Relaxed point defects in Sc6MoO12 (R-3)

Each is one defect in a periodic cell, named by the atoms that it adds and removes. Nearby atoms may have rearranged, and its site needn't be the most stable one. Unless it was free, the lattice is the bulk crystal's, which may come from another functional.

One interstitial O atom (Mo6O73Sc36, charge -2), loosely relaxed in r2SCAN:
115
Lattice="0 -10.6561 -2.9098 -9.2285 -5.3281 2.9098 -9.2285 0 -8.7294" pbc="T T T"
O -10.817 -10.367 -10.617
O -15.661 -13.106 -9.255
O -12.673 -11.782 -9.308
O -8.403 -7.041 -9.256
Sc -14.619 -11.315 -8.967
Sc -10.493 -7.05 -8.997
Sc -10.074 -3.368 -8.968
Mo -18.442 -15.964 -8.721
Mo -13.825 -7.991 -8.716
Sc -11.355 -10.371 -8.511
Sc -7.862 -8.908 -8.487
O -10.368 -12.184 -8.19
O -16.495 -10.846 -8.17
O -7.29 -10.85 -8.191
O -9.96 -8.911 -8.219
O -17.435 -14.692 -7.704
O -13.174 -9.471 -7.706
O -15.414 -7.847 -7.665
O -6.173 -7.71 -7.695
O -12.907 -6.699 -7.688
O -8.663 -1.428 -7.659
O -14.799 -14.541 -6.871
O -12.242 -13.532 -6.909
O -10.238 -6.587 -6.875
O -9.836 -3.83 -6.905
O -14.36 -11.748 -6.827
O -7.629 -5.523 -6.837
O -11.058 -10.417 -6.372
O -8.095 -9.059 -6.359
O -13.108 -4.383 -6.389
O -6.706 -2.527 -6.429
O -8.441 -12.338 -6.345
O -17.321 -9.15 -6.309
Sc -15.165 -4.404 -6.058
Sc -11.672 -2.978 -6.073
Sc -10.552 -12.371 -6.032
Sc -16.206 -10.937 -6.013
Sc -7.056 -10.864 -5.979
Sc -10.068 -8.589 -6.042
Sc -5.697 -4.269 -5.996
Mo -13.807 -13.362 -5.837
Mo -9.185 -5.293 -5.828
Sc -12.961 -10.069 -5.61
Sc -3.788 -10.073 -5.604
Sc -16.026 -7.72 -5.59
Sc -6.76 -7.642 -5.568
Sc -12.49 -6.209 -5.618
Sc -8.43 -1.957 -5.549
O -5.711 -9.39 -5.256
O -11.966 -8.156 -5.259
O -14.635 -6.274 -5.253
O -5.355 -6.192 -5.274
O -14.887 -9.492 -5.239
O -12.724 -12.078 -4.824
O -8.666 -6.803 -4.769
O -10.842 -5.042 -4.845
O -13.154 -14.706 -4.737
O -8.382 -4.029 -4.731
O -10.126 -11.938 -3.964
O -7.549 -10.859 -3.913
O -9.803 -9.202 -3.942
O -5.911 -4.023 -3.798
O -5.16 -0.85 -3.761
O -12.879 -9.874 -3.528
O -3.801 -9.77 -3.488
O -12.687 -6.227 -3.545
O -6.53 -7.76 -3.423
O -3.504 -6.507 -3.433
Sc -10.041 -13.993 -3.173
Sc -5.896 -9.692 -3.15
Sc -2.423 -8.288 -3.15
Mo -4.608 -2.657 -3.197
Sc -11.886 -8.136 -3.111
Sc -14.68 -6.203 -3.093
Sc -5.463 -5.961 -3.071
Mo -9.239 -10.639 -2.888
Sc -6.728 -12.984 -2.729
Sc -12.506 -11.675 -2.68
Sc -3.254 -11.618 -2.739
Sc -11.315 -5.008 -2.703
Sc -2.209 -5.012 -2.689
Sc -7.808 -3.566 -2.693
Sc -8.429 -7.348 -2.644
O -11.902 -13.553 -2.372
O -5.319 -11.574 -2.384
O -10.405 -6.89 -2.373
O -1.07 -6.901 -2.381
O -9.972 -3.56 -2.387
O -7.428 -5.561 -2.332
O -13.83 -7.968 -2.241
O -4.114 -4.2 -1.973
O -3.521 -1.492 -1.996
O -8.516 -12.145 -1.864
O -6.122 -2.381 -1.95
O -10.738 -10.612 -1.805
O -8.25 -9.375 -1.83
O -9.799 -14.531 -1.091
O -5.557 -9.258 -1.064
O -3.019 -8.163 -1.053
O -5.266 -6.496 -1.014
O -1.001 -1.294 -1.001
O -12.011 -8.482 -0.877
O -1.942 -5.151 -0.566
O -11.08 -5.137 -0.553
O -8.068 -3.741 -0.571
O -8.48 -7.074 -0.494
Sc -10.576 -7.09 -0.163
Sc -7.115 -5.58 -0.245
Sc -8.327 -12.615 0.219
Sc -3.836 -4.657 0.15
Sc -7.9 -8.937 0.26
O -5.765 -4.193 0.535
O -2.744 -2.898 0.503
O -9.931 -8.975 0.593
O -7.63 -5.587 1.865

One interstitial O atom (Mo6O73Sc36, charge -1, atomic moments summing to 0.9 μB), loosely relaxed in r2SCAN:
115
Lattice="0 -10.6561 -2.9098 -9.2285 -5.3281 2.9098 -9.2285 0 -8.7294" pbc="T T T"
O -10.817 -10.377 -10.617
O -15.676 -13.112 -9.252
O -12.686 -11.777 -9.299
O -8.409 -7.05 -9.264
Sc -14.633 -11.312 -8.96
Sc -10.496 -7.045 -9.002
Sc -10.065 -3.35 -8.972
Mo -18.446 -15.969 -8.723
Mo -13.813 -7.984 -8.722
Sc -11.349 -10.373 -8.511
Sc -7.864 -8.914 -8.5
O -10.374 -12.193 -8.189
O -7.311 -10.871 -8.186
O -16.508 -10.85 -8.177
O -9.964 -8.909 -8.226
O -17.436 -14.703 -7.702
O -13.172 -9.468 -7.713
O -15.41 -7.813 -7.678
O -6.171 -7.717 -7.699
O -12.884 -6.708 -7.672
O -8.679 -1.446 -7.667
O -14.806 -14.577 -6.85
O -12.251 -13.552 -6.921
O -10.199 -6.586 -6.892
O -9.847 -3.843 -6.889
O -14.374 -11.769 -6.838
O -7.598 -5.511 -6.821
O -11.055 -10.423 -6.377
O -8.09 -9.067 -6.374
O -13.098 -4.397 -6.373
O -6.703 -2.541 -6.448
O -8.455 -12.344 -6.339
O -17.32 -9.143 -6.323
Sc -10.058 -8.601 -6.055
Sc -5.784 -4.356 -6.118
Sc -11.69 -2.958 -6.082
Sc -10.576 -12.378 -6.031
Sc -16.23 -10.939 -6.031
Sc -7.067 -10.856 -5.996
Sc -15.161 -4.402 -6.046
Mo -13.809 -13.365 -5.839
Mo -9.212 -5.306 -5.82
Sc -12.957 -10.063 -5.632
Sc -3.802 -10.045 -5.594
Sc -16.042 -7.698 -5.617
Sc -6.762 -7.641 -5.585
Sc -12.527 -6.241 -5.588
Sc -8.443 -1.987 -5.552
O -14.896 -9.494 -5.292
O -11.95 -8.167 -5.267
O -5.344 -6.204 -5.28
O -5.726 -9.393 -5.246
O -14.625 -6.277 -5.234
O -4.688 -2.688 -5.057
O -12.72 -12.076 -4.84
O -8.641 -6.816 -4.777
O -10.845 -5.123 -4.804
O -13.146 -14.705 -4.737
O -8.396 -4.036 -4.72
O -10.137 -11.939 -3.956
O -9.817 -9.191 -3.951
O -7.57 -10.86 -3.932
O -5.874 -3.972 -3.848
O -5.142 -0.833 -3.743
O -12.928 -9.861 -3.55
O -3.816 -9.745 -3.468
O -12.708 -6.361 -3.452
O -6.499 -7.746 -3.423
O -3.48 -6.476 -3.447
Sc -10.054 -13.999 -3.161
Sc -2.424 -8.274 -3.155
Sc -5.912 -9.687 -3.14
Sc -11.79 -8.228 -3.113
Sc -14.722 -6.204 -3.091
Sc -5.432 -5.981 -3.103
Mo -4.585 -2.611 -3.074
Mo -9.225 -10.642 -2.902
Sc -6.734 -13.001 -2.702
Sc -12.489 -11.653 -2.694
Sc -3.273 -11.596 -2.71
Sc -8.393 -7.334 -2.667
Sc -11.331 -5.047 -2.676
Sc -2.183 -4.992 -2.697
Sc -7.861 -3.552 -2.679
O -11.91 -13.543 -2.371
O -5.344 -11.566 -2.377
O -10.363 -6.892 -2.378
O -1.077 -6.876 -2.387
O -7.364 -5.517 -2.364
O -9.991 -3.577 -2.379
O -4.085 -4.17 -1.953
O -8.538 -12.125 -1.858
O -8.228 -9.368 -1.859
O -6.131 -2.411 -1.917
O -3.567 -1.457 -1.918
O -10.761 -10.537 -1.838
O -9.795 -14.513 -1.078
O -3.018 -8.158 -1.063
O -5.571 -9.25 -1.048
O -5.229 -6.481 -1.025
O -0.983 -1.281 -1.028
O -12.013 -8.38 -0.875
O -1.926 -5.135 -0.568
O -8.081 -3.749 -0.556
O -8.435 -7.061 -0.528
O -11.093 -5.148 -0.54
Sc -10.505 -7.076 -0.191
Sc -7.077 -5.572 -0.249
Sc -8.343 -12.627 0.222
Sc -7.871 -8.936 0.237
Sc -3.812 -4.66 0.174
O -5.748 -4.187 0.541
O -2.739 -2.882 0.508
O -9.912 -8.958 0.574
O -7.616 -5.588 1.871

One interstitial O atom (Mo6O73Sc36, charge -3, atomic moments summing to 0.9 μB), loosely relaxed in r2SCAN:
115
Lattice="0 -10.6561 -2.9098 -9.2285 -5.3281 2.9098 -9.2285 0 -8.7294" pbc="T T T"
O -10.824 -10.364 -10.62
O -15.657 -13.109 -9.254
O -12.675 -11.779 -9.309
O -8.402 -7.039 -9.255
Sc -14.621 -11.319 -8.969
Sc -10.49 -7.047 -8.998
Sc -10.076 -3.369 -8.969
Mo -18.444 -15.968 -8.722
Mo -13.83 -7.989 -8.717
Sc -11.361 -10.367 -8.513
Sc -7.862 -8.908 -8.487
O -10.371 -12.179 -8.197
O -16.494 -10.849 -8.165
O -7.306 -10.85 -8.207
O -9.96 -8.911 -8.223
O -17.423 -14.686 -7.709
O -13.175 -9.471 -7.706
O -15.419 -7.854 -7.66
O -6.17 -7.71 -7.698
O -12.915 -6.698 -7.69
O -8.672 -1.425 -7.656
O -14.789 -14.542 -6.872
O -12.239 -13.526 -6.918
O -10.246 -6.588 -6.877
O -9.842 -3.828 -6.908
O -14.359 -11.745 -6.826
O -7.637 -5.526 -6.84
O -8.448 -12.335 -6.351
O -11.056 -10.411 -6.373
O -8.093 -9.063 -6.363
O -13.109 -4.382 -6.39
O -6.722 -2.532 -6.433
O -17.319 -9.151 -6.303
Sc -15.167 -4.407 -6.053
Sc -11.677 -2.975 -6.079
Sc -10.552 -12.366 -6.036
Sc -16.201 -10.936 -6.005
Sc -7.033 -10.881 -5.986
Sc -10.065 -8.588 -6.038
Sc -5.68 -4.25 -5.957
Mo -13.802 -13.36 -5.837
Mo -9.187 -5.295 -5.826
Sc -12.958 -10.062 -5.603
Sc -3.793 -10.083 -5.609
Sc -16.022 -7.719 -5.583
Sc -6.761 -7.643 -5.565
Sc -12.495 -6.21 -5.615
Sc -8.432 -1.96 -5.546
O -11.966 -8.152 -5.259
O -14.633 -6.278 -5.253
O -5.348 -6.207 -5.291
O -14.885 -9.493 -5.235
O -5.71 -9.381 -5.249
O -10.849 -5.044 -4.852
O -12.712 -12.072 -4.833
O -8.669 -6.807 -4.772
O -13.135 -14.681 -4.735
O -8.41 -4.026 -4.733
O -10.117 -11.94 -3.969
O -7.547 -10.852 -3.913
O -9.798 -9.205 -3.944
O -5.96 -4.06 -3.808
O -5.158 -0.8 -3.789
O -12.865 -9.882 -3.53
O -3.807 -9.751 -3.477
O -12.686 -6.209 -3.548
O -6.534 -7.759 -3.423
O -3.503 -6.516 -3.44
Sc -10.039 -13.992 -3.181
Sc -5.898 -9.688 -3.152
Sc -2.42 -8.283 -3.152
Mo -4.604 -2.639 -3.16
Sc -11.906 -8.132 -3.084
Sc -14.676 -6.222 -3.068
Sc -5.461 -5.934 -3.079
Mo -9.236 -10.639 -2.892
Sc -3.256 -11.613 -2.759
Sc -6.726 -12.989 -2.747
Sc -12.504 -11.677 -2.68
Sc -11.308 -5.008 -2.704
Sc -2.231 -4.99 -2.7
Sc -7.788 -3.57 -2.699
Sc -8.429 -7.351 -2.64
O -11.891 -13.555 -2.372
O -5.322 -11.571 -2.382
O -10.398 -6.88 -2.384
O -1.067 -6.901 -2.379
O -9.973 -3.554 -2.393
O -13.826 -7.959 -2.258
O -7.441 -5.573 -2.32
O -4.127 -4.263 -1.96
O -3.479 -1.443 -1.974
O -8.508 -12.151 -1.866
O -6.167 -2.387 -1.93
O -10.727 -10.63 -1.806
O -8.247 -9.38 -1.825
O -9.792 -14.529 -1.087
O -5.557 -9.266 -1.06
O -3.015 -8.164 -1.047
O -5.282 -6.519 -1.013
O -0.981 -1.296 -1.004
O -11.976 -8.487 -0.895
O -1.937 -5.152 -0.561
O -11.069 -5.133 -0.56
O -8.077 -3.757 -0.558
O -8.482 -7.082 -0.488
Sc -10.594 -7.099 -0.166
Sc -7.122 -5.585 -0.242
Sc -3.838 -4.653 0.134
Sc -8.327 -12.619 0.217
Sc -7.904 -8.943 0.262
O -5.768 -4.201 0.538
O -2.744 -2.893 0.503
O -9.925 -8.982 0.602
O -7.618 -5.593 1.873

Sc in place of one Mo atom (Mo11O144Sc73, charge -3), relaxed in r2SCAN:
228
Lattice="-4.6142 13.3202 -2.9098 -9.2285 -10.6561 -2.9098 0 5.3281 14.5489" pbc="T T T"
O -12.614 4.013 -4.784
O -10.085 4.034 -3.951
O -9.832 6.801 -3.963
O -11.089 0.204 -3.423
Sc -10.549 -1.727 -3.173
Sc -10.056 1.982 -3.141
Mo -9.217 5.327 -2.912
Sc -8.415 -7.439 -2.708
Sc -7.922 -3.609 -2.68
Sc -6.769 2.944 -2.658
Sc -12.537 4.4 -2.744
Sc -8.37 8.655 -2.662
O -7.335 -5.526 -2.372
O -10.011 -3.585 -2.369
O -5.744 1.125 -2.39
O -11.946 2.47 -2.386
O -5.378 4.392 -2.371
O -10.342 -6.826 -2.333
O -7.373 10.436 -2.334
O -6.243 -2.472 -1.876
O -10.818 5.529 -1.877
O -8.239 6.608 -1.85
O -4.062 11.585 -1.872
O -8.586 3.864 -1.832
O -7.645 -0.213 -1.054
O -3.038 7.778 -1.052
O -10.214 -1.265 -1.046
O -9.834 1.492 -1.034
O -5.588 6.676 -1.032
O -5.31 9.38 -1.041
O -3.868 0.945 -0.571
O -8.471 -7.04 -0.513
O -8.121 -3.794 -0.528
O -6.497 2.853 -0.525
O -12.735 4.2 -0.531
O -3.488 4.203 -0.534
O -8.472 8.904 -0.508
Sc -7.074 -5.605 -0.263
Sc -11.696 2.404 -0.26
Sc -10.072 -3.315 -0.238
Sc -5.904 0.921 -0.245
Sc -2.372 2.311 -0.204
Sc -5.438 4.659 -0.224
Sc -7.102 10.377 -0.231
Mo -9.224 -0.004 -0.002
Sc 0 0 0
Mo -4.623 7.982 -0.002
Sc -6.757 -2.397 0.23
Sc -3.183 -0.906 0.2
Sc -8.381 3.319 0.238
Sc -11.394 5.593 0.228
Sc -2.158 5.587 0.249
Sc -7.914 7.045 0.247
Sc -3.764 11.323 0.168
O -5.731 -4.212 0.536
O -5.392 -0.928 0.534
O -10.346 3.794 0.529
O -7.344 5.122 0.546
O -10.013 7.054 0.54
O -5.735 11.772 0.524
O -8.611 -1.487 1.048
O -1.776 0.389 1.038
O -3.649 9.271 1.032
O -10.817 0.195 1.052
O -8.254 1.264 1.055
O -3.999 6.495 1.061
O -6.209 8.161 1.078
O -7.646 -5.546 1.863
O -9.84 -3.84 1.869
O -5.593 1.398 1.867
O -12.253 2.445 1.854
O -3.064 2.57 1.863
O -5.256 4.169 1.881
O -7.631 10.427 1.876
O -6.504 -2.477 2.374
O -3.507 -1.154 2.394
O -8.46 3.586 2.373
O -11.121 5.52 2.375
O -1.894 5.547 2.405
O -8.128 6.859 2.392
O -3.841 11.592 2.379
Sc -5.449 -0.664 2.643
Sc -5.934 -4.407 2.67
Sc -10.547 3.587 2.665
Sc -1.297 3.628 2.68
Sc -7.076 5.047 2.689
Sc -10.086 7.328 2.681
Sc -5.915 11.591 2.651
Mo -9.226 -5.327 2.919
Mo -4.607 2.675 2.907
Sc -8.382 -2.006 3.149
Sc -11.386 0.268 3.148
Sc -2.15 0.26 3.076
Sc -7.899 1.729 3.144
Sc -6.784 8.27 3.149
Sc -3.299 9.733 3.132
Sc -12.995 5.999 3.169
Sc -3.783 5.993 3.153
O -10.341 -1.539 3.445
O -7.334 -0.206 3.44
O -9.998 1.723 3.435
O -0.781 1.746 3.433
O -11.963 7.797 3.441
O -2.73 7.804 3.448
O -5.387 9.726 3.443
O -5.739 6.466 3.455
O -3.983 1.192 3.943
O -12.85 3.928 3.942
O -8.615 -6.803 3.965
O -8.246 -4.055 3.962
O -6.223 2.88 3.953
O -3.67 3.954 3.991
O -8.628 9.178 3.968
O -8.255 11.932 3.956
O -10.172 4.038 4.739
O -5.587 -3.939 4.773
O -5.214 -1.186 4.762
O -0.992 4.064 4.787
O -7.62 5.112 4.776
O -9.859 6.801 4.787
O -5.596 12.047 4.768
O -5.228 14.795 4.765
O -8.455 -1.734 5.287
O -11.112 0.188 5.281
O -1.879 0.195 5.289
O -8.103 1.526 5.274
O -13.061 6.246 5.297
O -3.844 6.27 5.295
O -6.508 8.199 5.29
O -3.501 9.531 5.285
Sc -10.543 -1.741 5.597
Sc -7.058 -0.277 5.581
Sc -10.059 2 5.577
Sc -0.848 1.993 5.56
Sc -5.943 6.264 5.586
Sc -2.457 7.724 5.582
Sc -5.46 9.998 5.581
Sc -11.692 7.732 5.654
Mo -4.614 -2.664 5.82
Mo -9.236 5.317 5.822
Mo -4.616 13.319 5.811
Sc -3.757 0.665 6.048
Sc -6.767 2.945 6.041
Sc -12.545 4.365 6.05
Sc -7.927 -3.598 6.079
Sc -3.295 4.405 6.064
Sc -8.394 8.656 6.087
Sc -7.909 12.399 6.06
O -5.714 1.134 6.338
O -11.948 2.446 6.324
O -10.335 9.146 6.336
O -10.001 -3.6 6.351
O -2.721 2.472 6.354
O -5.382 4.406 6.357
O -7.338 10.47 6.356
O -8.586 3.824 6.848
O -6.211 -2.435 6.854
O -10.778 5.423 6.866
O -1.589 5.548 6.876
O -8.25 6.594 6.863
O -4.002 11.832 6.86
O -6.197 13.538 6.866
O -10.193 -1.278 7.697
O -7.634 -0.168 7.652
O -9.843 1.498 7.669
O -5.588 6.728 7.675
O -12.066 7.604 7.692
O -3.025 7.797 7.678
O -5.231 9.48 7.682
O -8.107 -3.78 8.206
O -3.829 0.939 8.19
O -6.498 2.871 8.184
O -3.496 4.198 8.201
O -8.45 8.921 8.196
O -8.111 12.204 8.193
Sc -5.928 0.948 8.483
Sc -11.685 2.406 8.481
Sc -2.448 2.399 8.502
Sc -5.461 4.673 8.491
Sc -10.659 8.898 8.53
Sc -7.085 10.39 8.5
Sc -10.078 -3.331 8.561
Mo -9.219 0.011 8.732
Mo -4.618 7.997 8.732
Sc -11.47 5.682 8.934
Sc -6.74 -2.385 8.961
Sc -8.404 3.334 8.954
Sc -2.146 5.589 8.99
Sc -7.938 7.071 8.975
Sc -3.77 11.307 8.967
Sc -6.769 13.597 8.993
O -5.37 -0.911 9.237
O -5.371 15.033 9.242
O -10.355 3.79 9.264
O -1.108 3.793 9.261
O -7.346 5.139 9.254
O -9.974 7.048 9.301
O -5.722 11.787 9.258
O -8.532 -1.388 9.77
O -10.804 0.215 9.781
O -8.255 1.316 9.762
O -4.008 6.501 9.763
O -6.197 8.206 9.783
O -3.628 9.257 9.776
O -9.78 -3.592 10.602
O -5.603 1.385 10.58
O -3.024 2.463 10.606
O -5.257 4.128 10.561
O -7.599 10.464 10.606
O -6.469 -2.443 11.064
O -8.464 3.6 11.101
O -1.896 5.523 11.116
O -8.098 6.867 11.119
O -3.831 11.578 11.099
O -6.507 13.518 11.101
O -3.5 14.818 11.062
Sc -5.472 -0.663 11.391
Sc -7.074 5.048 11.388
Sc -5.92 11.601 11.41
Sc -5.427 15.432 11.438
Sc -1.305 3.592 11.473
Mo -4.625 2.666 11.642
Sc -3.786 6.01 11.87
Sc -3.293 9.72 11.903
O -2.753 7.789 12.153
O -4.011 1.192 12.693
O -3.757 3.958 12.681
O -1.228 3.979 13.514
